Relaxed structures from a DFT study of these cases:
- RuO4 adsorbed on a full inhibitor layer of benzenethiol (bound by PhSH → C6H5S* + ½ H2; 5.4 per nm²) on bare Cu(111)
- the reaction [C6H4S]H* + RuO4 → [C6H4S]ORuO2(OH)* at a full inhibitor layer of benzenethiol (bound by PhSH → C6H5S* + ½ H2; 5.4 per nm²) on bare Cu(111)
- the reaction RuO4 → RuO3* + O* at a full inhibitor layer of benzenethiol (bound by PhSH → C6H5S* + ½ H2; 5.4 per nm²) on bare Cu(111)
- RuO4 adsorbed on a full inhibitor layer of benzenethiol (bound by PhSH → C6H5S* + ½ H2; 5.4 per nm²), less one molecule per cell, on bare Cu(111)
- the reaction [C6H5S]* + RuO4 → [C6H5S]ORuO3* at a full inhibitor layer of benzenethiol (bound by PhSH → C6H5S* + ½ H2; 5.4 per nm²), less one molecule per cell, on bare Cu(111)
- the reaction RuO4 → RuO4* (between the inhibitors) at a full inhibitor layer of benzenethiol (bound by PhSH → C6H5S* + ½ H2; 5.4 per nm²), less one molecule per cell, on bare Cu(111)
- the reaction RuO4 → RuO3* + O* at a full inhibitor layer of benzenethiol (bound by PhSH → C6H5S* + ½ H2; 5.4 per nm²), less one molecule per cell, on bare Cu(111)

They can include metastable forms and reference structures, such as a clean host or a free molecule. Learned potentials proposed many of the starting structures, and made any amorphous part.

A slab (C48Cu108H40O4RuS8), relaxed in r2SCAN+rVV10 with the first 54 atoms held:
209
Lattice="13.0813 0 0 -6.5407 11.3288 0 0 0 30" pbc="T T F"
Cu 2.907 0 6
Cu 7.267 0 6
Cu 11.628 0 6
Cu 0.727 1.259 6
Cu 5.087 1.259 6
Cu 9.448 1.259 6
Cu -1.454 2.518 6
Cu 2.907 2.518 6
Cu 7.267 2.518 6
Cu 0.727 3.776 6
Cu 5.087 3.776 6
Cu 9.448 3.776 6
Cu -1.454 5.035 6
Cu 2.907 5.035 6
Cu 7.267 5.035 6
Cu -3.634 6.294 6
Cu 0.727 6.294 6
Cu 5.087 6.294 6
Cu -1.454 7.553 6
Cu 2.907 7.553 6
Cu 7.267 7.553 6
Cu -3.634 8.811 6
Cu 0.727 8.811 6
Cu 5.087 8.811 6
Cu -5.814 10.07 6
Cu -1.453 10.07 6
Cu 2.907 10.07 6
Cu 1.454 0 8.056
Cu 5.814 0 8.056
Cu 10.174 0 8.056
Cu -0.727 1.259 8.056
Cu 3.634 1.259 8.056
Cu 7.994 1.259 8.056
Cu 1.454 2.518 8.056
Cu 5.814 2.518 8.056
Cu 10.174 2.518 8.056
Cu -0.727 3.776 8.056
Cu 3.634 3.776 8.056
Cu 7.994 3.776 8.056
Cu -2.907 5.035 8.056
Cu 1.454 5.035 8.056
Cu 5.814 5.035 8.056
Cu -0.727 6.294 8.056
Cu 3.634 6.294 8.056
Cu 7.994 6.294 8.056
Cu -2.907 7.553 8.056
Cu 1.454 7.553 8.056
Cu 5.814 7.553 8.056
Cu -5.087 8.811 8.056
Cu -0.727 8.811 8.056
Cu 3.634 8.811 8.056
Cu -2.907 10.07 8.056
Cu 1.454 10.07 8.056
Cu 5.814 10.07 8.056
Cu 2.172 1.236 10.123
Cu 10.888 1.243 10.097
Cu 6.524 1.257 10.129
Cu 0.002 2.506 10.121
Cu 4.345 2.514 10.093
Cu 8.71 2.502 10.111
Cu 2.183 3.758 10.114
Cu 6.536 3.762 10.097
Cu 10.893 3.753 10.11
Cu 0.003 5.019 10.079
Cu 4.353 5.023 10.139
Cu 8.715 5.026 10.126
Cu -2.194 6.279 10.089
Cu 2.167 6.269 10.111
Cu 6.516 6.276 10.1
Cu -0.015 7.541 10.14
Cu 4.339 7.543 10.085
Cu 8.727 7.534 10.107
Cu -2.196 8.787 10.095
Cu 2.175 8.795 10.105
Cu 6.535 8.811 10.09
Cu -4.363 10.064 10.1
Cu -0.001 10.053 10.074
Cu 4.354 10.054 10.125
Cu -2.196 11.32 10.111
Cu 2.164 11.311 10.106
Cu 6.526 11.313 10.097
Cu 7.184 0.023 12.128
Cu 0.71 1.24 12.135
Cu 9.381 1.221 12.13
Cu 5.102 3.773 12.138
Cu -1.444 5.03 12.082
Cu 7.199 5.108 12.136
Cu 0.679 6.296 12.148
Cu 2.841 7.508 12.127
Cu 7.274 7.544 12.073
Cu -3.662 8.833 12.142
Cu 5.142 8.807 12.132
Cu -1.46 10.038 12.071
Cu 7.252 10.018 12.137
Cu 5.066 1.221 12.156
Cu 2.85 2.47 12.169
Cu 7.238 2.479 12.17
Cu -1.401 2.554 12.154
Cu 0.714 3.746 12.157
Cu 9.537 3.756 12.152
Cu 2.954 4.989 12.179
Cu 5.079 6.291 12.181
Cu 9.436 6.251 12.204
Cu -1.433 7.53 12.164
Cu 0.692 8.768 12.157
Cu 2.964 10.025 12.15
Cu -3.593 11.284 12.209
Cu 5.109 11.279 12.155
S 10.909 1.248 13.814
S 7.985 3.85 13.786
S 1.417 10.075 13.818
S 4.289 2.322 13.938
S 1.446 4.948 13.902
S -2.798 7.48 13.926
S 4.284 7.565 13.876
S -5.035 10.94 13.988
H 7.076 8.192 14.591
H -1.37 10.904 14.616
H 0.471 2.313 14.739
H -1.554 4.935 14.785
H 5.245 4.981 14.848
H 0.467 7.603 14.986
H 5.172 10.225 15.291
H 7.172 1.618 15.406
C 4.876 0.095 15.524
C 4.361 1.387 15.456
C 7.835 3.658 15.541
C 1.336 4.137 15.485
C -2.354 6.804 15.512
C 4.405 6.854 15.499
C 7.401 8.673 15.51
C 1.285 9.527 15.5
C -5.123 9.95 15.473
C 10.992 0.906 15.551
C 0.799 2.86 15.616
C -1.786 5.541 15.658
C 4.934 5.582 15.696
C 0.772 8.266 15.788
H 8.479 5.668 15.941
C 4.888 10.992 16.002
C 7.426 2.437 16.069
H 10.261 2.855 16.081
H 8.642 0.029 16.283
C 10.6 1.896 16.449
C 8.175 4.723 16.37
H 3.571 8.608 16.418
H 2.187 5.829 16.496
H -3.086 8.56 16.501
C 1.694 10.385 16.52
H 2.272 0.216 16.619
C 3.971 2.047 16.62
H 3.552 3.039 16.553
C 1.761 4.842 16.609
C -2.659 7.576 16.632
C 3.994 7.628 16.583
C 7.241 8.033 16.732
C -4.707 10.559 16.655
H 6.802 7.045 16.76
H -1.104 9.818 16.817
C -1.51 10.819 16.764
C 0.678 2.301 16.881
C -1.543 5.057 16.936
H 0.254 1.312 16.983
C 5.068 5.1 16.991
H -1.099 4.079 17.056
H 5.485 4.117 17.147
C 0.657 7.879 17.116
H 0.252 6.904 17.343
C 7.369 2.287 17.448
C 4.933 10.753 17.37
C 8.109 4.557 17.747
H 5.271 9.788 17.723
C 10.644 1.638 17.812
C 1.573 9.98 17.842
C 4.684 0.159 17.933
H 7.06 1.338 17.866
C 4.145 1.437 17.855
C 1.624 4.276 17.87
C -2.42 7.074 17.903
C 4.141 7.135 17.873
C 7.632 8.649 17.915
C -4.875 9.912 17.872
C 1.081 3.005 18.01
C -1.867 5.809 18.059
C 4.686 5.873 18.081
C 1.045 8.73 18.144
C 11.081 0.403 18.276
C 7.709 3.341 18.289
H 8.364 5.39 18.39
H 10.326 2.403 18.509
H 1.89 10.65 18.633
H 1.949 4.838 18.738
H 3.823 7.746 18.71
H 3.871 1.972 18.758
H -2.663 7.683 18.767
H -4.552 10.407 18.781
H 7.487 8.14 18.862
H -1.698 11.013 18.895
H 0.97 2.56 18.992
H -1.677 5.41 19.049
H 4.81 5.486 19.086
H 0.928 8.432 19.179
H 11.091 0.203 19.341
H 7.655 3.208 19.362
O 8.589 0.937 20.383
O 5.98 1.81 20.725
O -0.005 10.415 20.652
Ru 7.106 0.609 21.167
O 7.334 0.601 22.846

A slab (C48Cu108H40O4RuS8), relaxed in r2SCAN+rVV10 with the first 54 atoms held:
209
Lattice="13.0813 0 0 -6.5407 11.3288 0 0 0 30" pbc="T T F"
Cu 2.907 0 6
Cu 7.267 0 6
Cu 11.628 0 6
Cu 0.727 1.259 6
Cu 5.087 1.259 6
Cu 9.448 1.259 6
Cu -1.454 2.518 6
Cu 2.907 2.518 6
Cu 7.267 2.518 6
Cu 0.727 3.776 6
Cu 5.087 3.776 6
Cu 9.448 3.776 6
Cu -1.454 5.035 6
Cu 2.907 5.035 6
Cu 7.267 5.035 6
Cu -3.634 6.294 6
Cu 0.727 6.294 6
Cu 5.087 6.294 6
Cu -1.454 7.553 6
Cu 2.907 7.553 6
Cu 7.267 7.553 6
Cu -3.634 8.811 6
Cu 0.727 8.811 6
Cu 5.087 8.811 6
Cu -5.814 10.07 6
Cu -1.453 10.07 6
Cu 2.907 10.07 6
Cu 1.454 0 8.056
Cu 5.814 0 8.056
Cu 10.174 0 8.056
Cu -0.727 1.259 8.056
Cu 3.634 1.259 8.056
Cu 7.994 1.259 8.056
Cu 1.454 2.518 8.056
Cu 5.814 2.518 8.056
Cu 10.174 2.518 8.056
Cu -0.727 3.776 8.056
Cu 3.634 3.776 8.056
Cu 7.994 3.776 8.056
Cu -2.907 5.035 8.056
Cu 1.454 5.035 8.056
Cu 5.814 5.035 8.056
Cu -0.727 6.294 8.056
Cu 3.634 6.294 8.056
Cu 7.994 6.294 8.056
Cu -2.907 7.553 8.056
Cu 1.454 7.553 8.056
Cu 5.814 7.553 8.056
Cu -5.087 8.811 8.056
Cu -0.727 8.811 8.056
Cu 3.634 8.811 8.056
Cu -2.907 10.07 8.056
Cu 1.454 10.07 8.056
Cu 5.814 10.07 8.056
Cu 2.172 1.234 10.125
Cu 10.886 1.24 10.101
Cu 6.523 1.257 10.138
Cu -0.001 2.504 10.128
Cu 4.344 2.511 10.096
Cu 8.708 2.5 10.11
Cu 10.892 3.746 10.112
Cu 2.182 3.753 10.115
Cu 6.537 3.76 10.098
Cu 0.003 5.014 10.079
Cu 4.354 5.022 10.138
Cu 8.713 5.023 10.127
Cu -2.196 6.273 10.087
Cu 2.166 6.265 10.11
Cu 6.514 6.276 10.1
Cu -0.016 7.534 10.135
Cu 4.338 7.543 10.086
Cu 8.726 7.532 10.105
Cu -2.196 8.785 10.093
Cu 2.175 8.792 10.105
Cu 6.534 8.81 10.09
Cu -4.365 10.064 10.1
Cu -0.001 10.051 10.076
Cu 4.353 10.054 10.129
Cu -2.197 11.319 10.114
Cu 2.161 11.307 10.106
Cu 6.522 11.312 10.101
Cu 7.187 0.02 12.137
Cu 0.713 1.238 12.136
Cu 9.375 1.22 12.123
Cu 5.102 3.771 12.132
Cu 9.537 3.751 12.146
Cu -1.446 5.018 12.079
Cu 7.193 5.113 12.133
Cu 0.677 6.282 12.145
Cu 2.84 7.5 12.125
Cu 7.274 7.546 12.072
Cu -3.661 8.831 12.134
Cu 0.686 8.752 12.147
Cu 5.143 8.809 12.134
Cu -1.46 10.037 12.068
Cu 2.959 10.023 12.149
Cu 7.251 10.021 12.138
Cu 5.07 1.223 12.166
Cu -1.404 2.537 12.172
Cu 2.858 2.465 12.175
Cu 7.242 2.49 12.18
Cu 0.714 3.741 12.165
Cu 2.959 4.982 12.17
Cu 9.436 6.248 12.201
Cu 5.074 6.301 12.185
Cu -1.435 7.52 12.156
Cu -3.595 11.281 12.217
Cu 5.104 11.286 12.168
S 10.864 1.228 13.843
S 8.003 3.877 13.796
S 1.399 10.032 13.818
S 1.473 4.949 13.903
S -2.789 7.478 13.921
S 4.269 7.589 13.888
S 4.293 2.296 13.965
S -5.038 10.915 14.003
H 7.1 8.144 14.55
H -1.387 10.864 14.615
H 0.537 2.292 14.707
H -1.502 4.933 14.732
H 5.24 4.979 14.765
H 0.561 7.541 15.067
H 7.12 1.626 15.338
H 5.12 10.176 15.306
C 4.86 0.045 15.528
C 4.351 1.342 15.471
C 7.866 3.628 15.544
C 1.374 4.12 15.476
C -2.325 6.78 15.49
C 4.421 6.833 15.488
C 7.421 8.61 15.478
C 1.294 9.516 15.511
C -5.116 9.893 15.466
C 10.969 0.868 15.571
C 0.85 2.836 15.591
C -1.737 5.524 15.615
C 4.949 5.554 15.637
C 0.832 8.247 15.846
C 7.409 2.407 16.031
H 8.584 5.596 16.022
C 4.887 10.959 16.02
H 10.241 2.809 16.143
H 8.55 0.081 16.23
C 8.242 4.649 16.415
C 10.621 1.859 16.491
H 2.21 5.805 16.509
H -3.087 8.503 16.51
H 3.62 8.565 16.479
C 1.648 10.429 16.502
H 2.258 0.143 16.646
C 3.959 1.986 16.643
H 3.546 2.982 16.59
C 1.785 4.817 16.61
C -2.639 7.527 16.624
C 4.039 7.576 16.606
H 6.838 6.951 16.693
C 7.269 7.942 16.687
C -4.709 10.48 16.663
C 0.726 2.264 16.849
H -1.134 9.748 16.8
C -1.534 10.752 16.759
H 0.322 1.266 16.933
C -1.479 5.024 16.884
C 5.11 5.033 16.913
H 5.528 4.044 17.029
H -1.021 4.052 16.986
C 0.725 7.902 17.187
C 7.337 2.212 17.404
H 0.366 6.917 17.448
C 5.083 10.746 17.376
H 5.493 9.806 17.721
H 6.971 1.267 17.78
C 10.804 1.645 17.844
C 8.165 4.438 17.784
C 1.511 10.076 17.836
C 4.652 0.076 17.935
C 4.117 1.356 17.871
C 1.637 4.24 17.866
C -2.388 7.009 17.887
C 4.209 7.043 17.878
C 7.649 8.537 17.885
C -4.873 9.808 17.867
C 1.101 2.964 17.991
C -1.81 5.753 18.02
C 4.754 5.774 18.033
C 1.057 8.809 18.186
C 11.369 0.445 18.295
C 7.715 3.221 18.282
H 8.448 5.239 18.457
H 10.584 2.428 18.561
H 1.737 10.809 18.604
H 1.949 4.798 18.741
H 3.928 7.634 18.742
H 3.817 1.877 18.774
H -2.649 7.597 18.76
H 7.491 8.023 18.825
H -4.579 10.289 18.793
H -1.755 10.909 18.89
H 0.974 2.509 18.967
H -1.609 5.341 19.003
H 4.902 5.362 19.025
H 3.539 10.037 19.1
H 0.967 8.534 19.23
H 7.654 3.059 19.352
O 11.799 0.409 19.573
O 3.711 9.545 19.919
O 6.497 9.384 20.805
Ru 5.11 10.351 20.89
O 4.475 11.003 22.307

A slab (C42Cu108H35O4RuS7), relaxed in r2SCAN+rVV10 with the first 54 atoms held:
197
Lattice="13.0813 0 0 -6.5407 11.3288 0 0 0 30" pbc="T T F"
Cu 2.907 0 6
Cu 7.267 0 6
Cu 11.628 0 6
Cu 0.727 1.259 6
Cu 5.087 1.259 6
Cu 9.448 1.259 6
Cu -1.454 2.518 6
Cu 2.907 2.518 6
Cu 7.267 2.518 6
Cu 0.727 3.776 6
Cu 5.087 3.776 6
Cu 9.448 3.776 6
Cu -1.454 5.035 6
Cu 2.907 5.035 6
Cu 7.267 5.035 6
Cu -3.634 6.294 6
Cu 0.727 6.294 6
Cu 5.087 6.294 6
Cu -1.454 7.553 6
Cu 2.907 7.553 6
Cu 7.267 7.553 6
Cu -3.634 8.811 6
Cu 0.727 8.811 6
Cu 5.087 8.811 6
Cu -5.814 10.07 6
Cu -1.453 10.07 6
Cu 2.907 10.07 6
Cu 1.454 0 8.056
Cu 5.814 0 8.056
Cu 10.174 0 8.056
Cu -0.727 1.259 8.056
Cu 3.634 1.259 8.056
Cu 7.994 1.259 8.056
Cu 1.454 2.518 8.056
Cu 5.814 2.518 8.056
Cu 10.174 2.518 8.056
Cu -0.727 3.776 8.056
Cu 3.634 3.776 8.056
Cu 7.994 3.776 8.056
Cu -2.907 5.035 8.056
Cu 1.454 5.035 8.056
Cu 5.814 5.035 8.056
Cu -0.727 6.294 8.056
Cu 3.634 6.294 8.056
Cu 7.994 6.294 8.056
Cu -2.907 7.553 8.056
Cu 1.454 7.553 8.056
Cu 5.814 7.553 8.056
Cu -5.087 8.811 8.056
Cu -0.727 8.811 8.056
Cu 3.634 8.811 8.056
Cu -2.907 10.07 8.056
Cu 1.454 10.07 8.056
Cu 5.814 10.07 8.056
Cu 4.36 0.001 10.089
Cu 6.527 1.249 10.143
Cu 10.898 1.243 10.105
Cu 2.145 1.256 10.11
Cu -0.014 2.502 10.111
Cu 4.342 2.514 10.093
Cu 8.699 2.508 10.092
Cu 2.171 3.75 10.12
Cu 6.54 3.772 10.122
Cu 10.879 3.758 10.116
Cu 0.013 5.017 10.097
Cu 4.355 5.013 10.137
Cu 8.714 5.032 10.112
Cu -2.186 6.286 10.084
Cu 2.173 6.271 10.082
Cu 6.548 6.285 10.122
Cu -4.353 7.54 10.141
Cu -0.016 7.537 10.142
Cu 4.363 7.533 10.094
Cu -2.188 8.793 10.086
Cu 2.168 8.8 10.091
Cu 6.533 8.791 10.091
Cu -4.363 10.05 10.102
Cu 0.004 10.056 10.102
Cu 4.354 10.052 10.137
Cu 2.162 11.309 10.086
Cu 6.522 11.313 10.079
Cu 2.895 -0.001 12.102
Cu 9.443 1.24 12.073
Cu -1.44 5.026 12.075
Cu 2.931 5.017 12.146
Cu 2.909 7.536 12.066
Cu -5.806 10.068 12.092
Cu -1.461 10.088 12.076
Cu 2.933 10.058 12.143
Cu 7.239 0.03 12.172
Cu 0.71 1.202 12.174
Cu 5.056 1.241 12.179
Cu 2.839 2.451 12.164
Cu 7.267 2.457 12.169
Cu 11.59 2.56 12.157
Cu 0.689 3.692 12.159
Cu 5.127 3.77 12.163
Cu 9.478 3.757 12.163
Cu 7.275 5.075 12.181
Cu 5.056 6.224 12.151
Cu 9.477 6.231 12.16
Cu 0.705 6.332 12.154
Cu -1.444 7.552 12.172
Cu 7.347 7.577 12.154
Cu 0.698 8.76 12.16
Cu 5.068 8.838 12.158
Cu -3.632 8.919 12.186
Cu 5.067 11.271 12.162
S 1.448 5.017 13.835
S 5.836 7.565 13.81
S 12.299 1.202 13.903
S 4.305 2.534 13.925
S 8.081 3.768 13.919
S -2.914 7.626 13.886
S 1.492 10.079 13.852
H -1.285 11.151 14.534
H 1.857 0.154 14.703
H -2.225 4.342 14.704
H -0.336 6.929 15.053
H 3.492 6.573 15.195
H 8.703 1.184 15.295
C 4.756 1.709 15.441
C 5.181 0.382 15.461
C 0.017 0.963 15.48
C 8.888 3.975 15.5
C 1.994 5.06 15.523
C -2.246 7.796 15.53
C 6.105 7.888 15.535
C 1.983 10.38 15.533
C 1.305 0.445 15.593
C 10.248 4.262 15.602
H 4.91 9.683 15.563
H 7.337 6.143 15.763
C -0.969 7.332 15.837
C 2.983 5.957 15.929
C 8.767 0.347 15.981
H 1.861 8.297 16.027
H 0.627 3.507 16.104
C 5.521 8.999 16.141
C 6.889 6.995 16.259
H -4.056 8.695 16.265
C 1.362 4.226 16.442
C 2.044 9.295 16.402
H 11.383 1.744 16.509
C -3.073 8.322 16.521
C -0.699 1.344 16.615
C 4.647 2.436 16.628
H 4.317 3.468 16.61
H 7.044 3.626 16.566
C 8.1 3.857 16.647
H -0.689 10.088 16.68
C -1.032 11.114 16.67
C 1.877 0.32 16.852
C -2.27 4.446 16.858
H -1.216 4.678 16.938
H -3.658 11.256 16.941
C -0.537 7.364 17.158
C 9.057 0.544 17.325
C 3.294 6.055 17.28
H 0.445 6.978 17.406
C 5.738 9.206 17.497
H 4.061 6.75 17.607
C 7.103 7.225 17.61
H 9.23 1.551 17.685
C 2.329 9.509 17.743
C 4.968 1.822 17.834
C 1.681 4.338 17.789
C -2.628 8.346 17.836
C 5.403 0.502 17.858
C -0.112 1.219 17.867
C 8.679 4.047 17.895
C 1.177 0.71 17.988
C 10.032 4.348 18.004
H 5.282 10.061 17.977
C 2.628 5.263 18.212
H 7.727 6.541 18.172
C -1.366 7.859 18.16
C 6.528 8.328 18.231
C 2.558 10.799 18.208
H 2.38 8.663 18.42
H 1.185 3.696 18.508
H -3.277 8.746 18.607
H -0.67 1.521 18.747
O 5.697 4.681 18.713
H 5.662 0.03 18.799
H 4.881 2.391 18.751
H 8.062 3.964 18.781
H 1.64 0.62 18.964
H 10.475 4.511 18.98
H -1.025 7.869 19.188
H 2.855 5.366 19.265
H 6.687 8.496 19.29
H 2.774 10.967 19.256
Ru 5.7 5.27 20.315
O 4.715 6.658 20.403
O 7.304 5.658 20.742
O 5.087 4.057 21.337

A slab (C42Cu108H35O4RuS7), relaxed in r2SCAN+rVV10 with the first 54 atoms held:
197
Lattice="13.0813 0 0 -6.5407 11.3288 0 0 0 30" pbc="T T F"
Cu 2.907 0 6
Cu 7.267 0 6
Cu 11.628 0 6
Cu 0.727 1.259 6
Cu 5.087 1.259 6
Cu 9.448 1.259 6
Cu -1.454 2.518 6
Cu 2.907 2.518 6
Cu 7.267 2.518 6
Cu 0.727 3.776 6
Cu 5.087 3.776 6
Cu 9.448 3.776 6
Cu -1.454 5.035 6
Cu 2.907 5.035 6
Cu 7.267 5.035 6
Cu -3.634 6.294 6
Cu 0.727 6.294 6
Cu 5.087 6.294 6
Cu -1.454 7.553 6
Cu 2.907 7.553 6
Cu 7.267 7.553 6
Cu -3.634 8.811 6
Cu 0.727 8.811 6
Cu 5.087 8.811 6
Cu -5.814 10.07 6
Cu -1.453 10.07 6
Cu 2.907 10.07 6
Cu 1.454 0 8.056
Cu 5.814 0 8.056
Cu 10.174 0 8.056
Cu -0.727 1.259 8.056
Cu 3.634 1.259 8.056
Cu 7.994 1.259 8.056
Cu 1.454 2.518 8.056
Cu 5.814 2.518 8.056
Cu 10.174 2.518 8.056
Cu -0.727 3.776 8.056
Cu 3.634 3.776 8.056
Cu 7.994 3.776 8.056
Cu -2.907 5.035 8.056
Cu 1.454 5.035 8.056
Cu 5.814 5.035 8.056
Cu -0.727 6.294 8.056
Cu 3.634 6.294 8.056
Cu 7.994 6.294 8.056
Cu -2.907 7.553 8.056
Cu 1.454 7.553 8.056
Cu 5.814 7.553 8.056
Cu -5.087 8.811 8.056
Cu -0.727 8.811 8.056
Cu 3.634 8.811 8.056
Cu -2.907 10.07 8.056
Cu 1.454 10.07 8.056
Cu 5.814 10.07 8.056
Cu 10.877 1.246 10.099
Cu 2.166 1.261 10.091
Cu 6.515 1.257 10.137
Cu -0.016 2.508 10.111
Cu 4.339 2.512 10.1
Cu 8.705 2.503 10.103
Cu 10.9 3.749 10.12
Cu 2.179 3.755 10.128
Cu 6.536 3.769 10.107
Cu 0.019 5.023 10.095
Cu 4.35 5.027 10.136
Cu 8.716 5.023 10.114
Cu -2.184 6.276 10.085
Cu 2.175 6.275 10.092
Cu 6.545 6.287 10.107
Cu -0.011 7.541 10.141
Cu 4.368 7.544 10.105
Cu 8.726 7.536 10.143
Cu -2.191 8.788 10.08
Cu 2.172 8.807 10.092
Cu 6.533 8.793 10.086
Cu -4.361 10.047 10.098
Cu 0 10.056 10.094
Cu 4.348 10.062 10.149
Cu -2.186 11.325 10.094
Cu 2.159 11.313 10.105
Cu 6.509 11.307 10.084
Cu 0.727 1.201 12.101
Cu 9.387 1.227 12.115
Cu 9.539 3.746 12.141
Cu 5.09 3.765 12.13
Cu -1.416 5.012 12.082
Cu 7.239 5.078 12.146
Cu 0.71 6.339 12.149
Cu 2.922 7.547 12.072
Cu 7.323 7.574 12.144
Cu -5.802 10.08 12.1
Cu -1.473 10.071 12.07
Cu -3.66 11.317 12.112
Cu 7.197 0.033 12.151
Cu 5.04 1.228 12.192
Cu -1.417 2.504 12.195
Cu 2.849 2.455 12.204
Cu 7.227 2.465 12.165
Cu 0.701 3.674 12.165
Cu 2.936 5.024 12.17
Cu 5.06 6.225 12.162
Cu 9.469 6.207 12.163
Cu -1.45 7.546 12.153
Cu 0.704 8.762 12.159
Cu -3.64 8.893 12.179
Cu 5.091 8.873 12.163
Cu 2.923 10.046 12.177
Cu 5.11 11.314 12.187
S 8.082 3.732 13.809
S 1.41 5.003 13.824
S 5.819 7.523 13.828
S 10.983 1.243 13.929
S -2.893 7.505 13.885
S 1.408 10.078 13.855
S 4.274 2.395 13.988
H -2.549 10.813 14.468
H 0.782 1.214 14.578
H -0.093 7.694 14.768
H 3.592 8.66 15.117
H 10.465 4.394 15.318
C 11.895 1 15.441
H 3.62 5.983 15.4
C -2.467 11.327 15.424
C 0.204 1.048 15.487
C 4.204 1.386 15.464
C 8.534 3.466 15.505
C -2.094 7.327 15.47
C 6.41 7.472 15.503
C 1.762 4.909 15.561
H 6.17 5.337 15.64
C -0.722 7.504 15.63
H 6.75 9.6 15.62
C 1.902 9.919 15.556
H 6.673 2.49 15.944
C 3.005 9.136 15.896
H -0.044 3.819 15.983
C 9.756 3.923 15.99
C 2.917 5.501 16.072
C 6.776 8.653 16.148
C 6.445 6.245 16.165
C 7.611 2.849 16.347
H 0.289 11.161 16.256
C 0.847 4.275 16.398
H -3.976 6.926 16.421
C 1.147 10.561 16.536
H 10.071 0.774 16.56
C 11.153 0.806 16.605
C -2.915 7.077 16.567
H -2.606 9.529 16.575
C -2.497 10.604 16.61
C 0.85 0.918 16.708
H 1.927 0.981 16.748
C 4.301 2.043 16.694
H 4.382 3.123 16.731
C -0.177 7.444 16.906
H 0.892 7.568 17.035
C 3.34 8.983 17.235
C 10.037 3.78 17.343
C 3.143 5.464 17.442
C 6.833 6.209 17.498
H 4.199 8.381 17.508
C 7.155 8.596 17.484
C 7.904 2.719 17.698
H -2.099 4.145 17.727
C 11.812 0.671 17.82
C 1.095 4.238 17.764
C -2.359 7.03 17.838
C -2.382 11.252 17.835
C 0.117 0.735 17.876
C 4.285 1.308 17.874
H 4.034 5.923 17.856
C 1.497 10.399 17.87
H 6.875 5.254 18.008
C -0.992 7.219 18.011
H 7.436 9.512 17.988
C 9.112 3.194 18.2
C 7.17 7.383 18.164
C 2.584 9.607 18.223
C 2.235 4.836 18.288
H 7.171 2.269 18.358
H 0.391 3.736 18.417
H 0.903 10.888 18.634
H 11.23 0.522 18.722
H -3.002 6.834 18.689
H 0.633 0.648 18.826
H 4.367 1.837 18.816
H -2.397 10.675 18.753
H -0.555 7.179 19.002
H 7.453 7.341 19.209
H 9.33 3.109 19.258
H 2.848 9.472 19.266
H 2.425 4.813 19.354
O 5.26 3.839 19.524
O 4.74 6.471 20.226
Ru 5.571 5.055 20.685
O 7.247 5.365 20.723
O 5.038 4.54 22.211
